Relaxed crystal structures

Rh2FeSn (I4/mmm), relaxed in OFR2:
{"group": "I4/mmm", "cell": {"a": 4.1, "c": 7.006}, "sites": [["Rh", "4d", 0, 0.5, 0.25], ["Fe", "2a", 0, 0, 0], ["Sn", "2b", 0, 0, 0.5]]}

FeCo (P4/mmm), no spin, relaxed in r2SCAN:
{"group": "P4/mmm", "cell": {"a": 2.398, "c": 3.448}, "sites": [["Fe", "1a", 0, 0, 0], ["Co", "1d", 0.5, 0.5, 0.5]]}
